Relaxed structures: I4/mmm KAgO(110) on Pmc21 AlInN2(010) [wurtzite (10-10)]

2 cells of KAgO(110) on 4 of AlInN2(010), with [001] along [001]; the film is strained by −0.7% and −4.8% in the plane and +2.1% along its normal. The learned potential PET-MAD placed the film on the substrate, for up to three pairs of terminations. DFT then relaxed up to 6 Å on each side of the interface, with the rest of the substrate held and the rest of the film rigid, and the same atoms of each slab alone.

The interface (24 Ag, 32 Al, 32 In, 24 K, 64 N and 24 O atoms), relaxed in r2SCAN+rVV10:
200
Lattice="0 5.3682 0 -13.1522 0 0 0 0 56" pbc="T T F"
N -9.864 3.134 7.11
N -6.577 3.134 7.11
N -3.288 3.134 7.11
N 0 3.134 7.11
In -9.866 5.17 7.269
In -6.578 5.17 7.269
In -3.29 5.17 7.269
In -0.002 5.17 7.269
Al -11.508 2.661 7.894
Al -8.22 2.661 7.894
Al -4.932 2.661 7.894
Al -1.644 2.661 7.894
N -11.51 0.783 8.133
N -8.222 0.783 8.133
N -4.934 0.783 8.133
N -1.646 0.783 8.133
N -11.509 3.475 9.658
N -8.221 3.475 9.658
N -4.933 3.475 9.658
N -1.645 3.475 9.658
Al -11.508 5.346 9.873
Al -8.22 5.346 9.873
Al -4.932 5.346 9.873
Al -1.644 5.346 9.873
N -9.865 0.509 10.689
N -6.577 0.509 10.689
N -3.289 0.509 10.689
N -0.001 0.509 10.689
In -9.865 2.694 10.753
In -6.577 2.694 10.753
In -3.289 2.694 10.753
In -0.001 2.694 10.753
In -9.864 5.364 12.784
In -6.576 5.364 12.784
In -3.288 5.364 12.784
In 0 5.364 12.784
N -9.864 3.183 12.863
N -6.576 3.183 12.863
N -3.288 3.183 12.863
N 0 3.183 12.863
Al -11.508 2.673 13.727
Al -8.22 2.673 13.727
Al -4.932 2.673 13.727
Al -1.644 2.673 13.727
N -11.508 0.796 13.879
N -8.22 0.796 13.879
N -4.932 0.796 13.879
N -1.644 0.796 13.879
N -11.508 3.481 15.423
N -8.22 3.481 15.423
N -4.932 3.481 15.423
N -1.644 3.481 15.423
Al -11.508 5.357 15.575
Al -8.22 5.357 15.575
Al -4.932 5.357 15.575
Al -1.644 5.357 15.575
N -9.864 0.499 16.439
N -6.576 0.499 16.439
N -3.288 0.499 16.439
N 0 0.499 16.439
In -9.864 2.68 16.518
In -6.576 2.68 16.518
In -3.288 2.68 16.518
In 0 2.68 16.518
In -9.864 5.364 18.546
In -6.576 5.364 18.546
In -3.288 5.364 18.546
In 0 5.364 18.546
N -9.864 3.183 18.625
N -6.576 3.183 18.625
N -3.288 3.183 18.625
N 0 3.183 18.625
Al -11.508 2.673 19.489
Al -8.22 2.673 19.489
Al -4.932 2.673 19.489
Al -1.644 2.673 19.489
N -11.508 0.796 19.641
N -8.22 0.796 19.641
N -4.932 0.796 19.641
N -1.644 0.796 19.641
N -11.508 3.481 21.185
N -8.22 3.481 21.185
N -4.932 3.481 21.185
N -1.644 3.481 21.185
Al -11.508 5.357 21.337
Al -8.22 5.357 21.337
Al -4.932 5.357 21.337
Al -1.644 5.357 21.337
N -9.864 0.499 22.201
N -6.576 0.499 22.201
N -3.288 0.499 22.201
N 0 0.499 22.201
In -9.864 2.68 22.28
In -6.576 2.68 22.28
In -3.288 2.68 22.28
In 0 2.68 22.28
In -9.855 0.016 24.311
In -6.581 0.001 24.317
In -0.001 0 24.309
In -3.3 5.367 24.311
N -13.146 3.185 24.407
N -9.865 3.205 24.368
N -6.564 3.186 24.395
N -3.284 3.187 24.372
Al -11.475 2.681 25.241
Al -8.238 2.682 25.221
Al -4.902 2.657 25.235
Al -1.663 2.66 25.233
N -11.509 0.806 25.383
N -8.217 0.81 25.4
N -4.941 0.782 25.409
N -1.649 0.785 25.386
N -8.254 3.508 26.915
N -1.673 3.446 26.964
N -11.457 3.485 26.985
N -4.866 3.454 26.96
Al -11.484 0.018 27.105
Al -8.247 0.019 27.144
Al -4.924 5.34 27.146
Al -1.671 5.339 27.108
In -13.132 2.494 27.781
In -6.579 2.573 27.764
N -0.013 0.404 27.95
N -9.875 0.541 27.977
N -6.591 0.486 28.012
N -3.303 0.451 27.966
In -3.255 2.563 28.098
In -9.83 2.67 28.115
O -9.029 3.421 30.086
K -11.525 4.882 30.108
O -2.409 2.398 30.226
K -2.134 4.995 30.242
K -4.979 0.859 30.27
Ag -6.989 3.54 30.293
K -8.684 0.772 30.373
O -4.978 3.563 30.427
O -11.512 2.183 30.523
Ag -0.38 2.286 30.476
Ag -9.255 3.58 32.184
Ag -2.642 2.106 32.283
Ag -5.039 3.807 32.438
Ag -11.585 1.819 32.506
O -9.224 4.021 34.223
O -2.64 1.62 34.303
Ag -7.21 4.078 34.311
Ag -0.622 1.545 34.375
O -11.756 1.469 34.521
O -5.192 4.129 34.469
K -9.207 1.352 34.681
K -5.148 1.422 34.659
K -11.722 4.194 34.657
K -2.647 4.298 34.687
K -11.713 1.459 37.114
K -2.637 1.486 37.115
K -5.137 4.143 37.114
K -9.213 4.17 37.115
O -9.192 1.488 37.352
Ag -7.175 1.473 37.356
O -5.158 1.457 37.351
O -11.734 4.141 37.351
O -2.616 4.172 37.352
Ag -0.599 4.157 37.356
Ag -9.243 1.493 39.407
Ag -5.111 1.451 39.407
Ag -11.687 4.135 39.407
Ag -2.668 4.177 39.407
O -9.193 1.486 41.462
Ag -7.177 1.475 41.456
O -5.16 1.463 41.462
O -11.736 4.147 41.462
O -2.617 4.17 41.462
Ag -0.601 4.159 41.456
K -11.713 1.459 41.698
K -2.638 1.484 41.698
K -5.137 4.143 41.698
K -9.214 4.169 41.698
K -9.213 1.486 44.172
K -5.137 1.459 44.172
K -11.713 4.143 44.172
K -2.637 4.17 44.172
O -11.734 1.457 44.408
O -2.616 1.488 44.41
Ag -0.599 1.473 44.414
O -5.158 4.141 44.408
O -9.192 4.172 44.41
Ag -7.175 4.157 44.414
Ag -11.663 1.466 46.461
Ag -2.692 1.499 46.463
Ag -5.087 4.15 46.461
Ag -9.268 4.183 46.463
O -11.73 1.483 48.51
O -2.628 1.497 48.513
Ag -0.602 1.491 48.509
O -9.204 4.181 48.513
Ag -7.179 4.175 48.509
O -5.154 4.167 48.51
K -9.255 1.492 48.869
K -5.101 1.483 48.866
K -11.678 4.167 48.866
K -2.679 4.176 48.869

The strained slab of I4/mmm KAgO(110) alone (24 Ag, 24 K and 24 O atoms), relaxed in r2SCAN+rVV10:
72
Lattice="0 5.3682 0 -13.1522 0 0 0 0 32" pbc="T T F"
K -9.245 1.5 6.581
K -5.087 1.493 6.581
K -11.663 4.177 6.581
K -2.669 4.184 6.581
O -11.723 1.492 6.891
O -2.609 1.502 6.891
Ag -0.59 1.498 6.9
O -9.185 4.186 6.891
Ag -7.166 4.182 6.9
O -5.147 4.177 6.891
Ag -11.669 1.48 8.948
Ag -2.662 1.501 8.948
Ag -9.238 4.185 8.948
Ag -5.093 4.164 8.948
O -11.719 1.474 11.004
O -2.609 1.493 11.003
Ag -0.588 1.484 10.988
O -9.185 4.177 11.003
Ag -7.164 4.168 10.988
O -5.143 4.159 11.004
K -9.189 1.492 11.241
K -5.137 1.476 11.242
K -11.713 4.16 11.242
K -2.613 4.176 11.241
K -11.699 1.468 13.699
K -2.623 1.495 13.7
K -9.199 4.179 13.7
K -5.123 4.152 13.699
O -9.178 1.497 13.937
Ag -7.161 1.482 13.941
O -5.144 1.466 13.936
O -11.72 4.15 13.936
O -2.602 4.181 13.937
Ag -0.585 4.166 13.941
Ag -9.229 1.502 15.992
Ag -5.097 1.46 15.992
Ag -11.673 4.144 15.992
Ag -2.653 4.186 15.992
O -9.179 1.496 18.046
Ag -7.163 1.484 18.041
O -5.146 1.472 18.047
O -11.722 4.156 18.047
O -2.603 4.18 18.046
Ag -0.587 4.168 18.041
K -11.699 1.468 18.283
K -2.624 1.494 18.283
K -9.2 4.178 18.283
K -5.123 4.152 18.283
K -9.199 1.495 20.757
K -5.123 1.468 20.757
K -11.699 4.152 20.757
K -2.623 4.179 20.757
O -11.72 1.466 20.993
O -2.602 1.497 20.995
Ag -0.585 1.482 20.999
O -9.178 4.181 20.995
Ag -7.161 4.166 20.999
O -5.144 4.15 20.993
Ag -11.649 1.475 23.046
Ag -2.678 1.508 23.048
Ag -9.254 4.192 23.048
Ag -5.073 4.159 23.046
O -11.716 1.492 25.094
O -2.614 1.506 25.098
Ag -0.588 1.5 25.094
O -9.19 4.191 25.098
Ag -7.164 4.184 25.094
O -5.14 4.176 25.094
K -9.24 1.501 25.454
K -5.087 1.492 25.45
K -11.663 4.176 25.45
K -2.664 4.185 25.454
